Relaxed crystal structures

Ga2Al2GeO8 (C2/m), relaxed in r2SCAN:
{"group": "C2/m", "cell": {"a": 11.919, "b": 2.943, "c": 9.282, "beta": 125.06}, "sites": [["Ga", "4i", 0.4603, 0, 0.2836], ["Al", "4i", 0.2438, 0, 0.6362], ["Ge", "2a", 0, 0, 0], ["O", "4i", 0.1155, 0, 0.6905], ["O", "4i", 0.1596, 0, 0.2228], ["O", "4i", 0.3517, 0, 0.5364], ["O", "4i", 0.4339, 0, 0.0677]]}

Ga2Al2TiO8 (C2/m), relaxed in r2SCAN:
{"group": "C2/m", "cell": {"a": 11.93, "b": 2.967, "c": 9.38, "beta": 124.25}, "sites": [["Ga", "4i", 0.4617, 0, 0.2881], ["Al", "4i", 0.2424, 0, 0.6335], ["Ti", "2a", 0, 0, 0], ["O", "4i", 0.1126, 0, 0.6848], ["O", "4i", 0.1655, 0, 0.2277], ["O", "4i", 0.3523, 0, 0.5396], ["O", "4i", 0.4356, 0, 0.0752]]}

Ga2Al2SiO8 (C2/m), relaxed in r2SCAN:
{"group": "C2/m", "cell": {"a": 11.981, "b": 2.885, "c": 9.177, "beta": 126.05}, "sites": [["Ga", "4i", 0.459, 0, 0.2785], ["Al", "4i", 0.2458, 0, 0.6403], ["Si", "2a", 0, 0, 0], ["O", "4i", 0.1199, 0, 0.6976], ["O", "4i", 0.1526, 0, 0.2137], ["O", "4i", 0.3515, 0, 0.5354], ["O", "4i", 0.4386, 0, 0.0639]]}
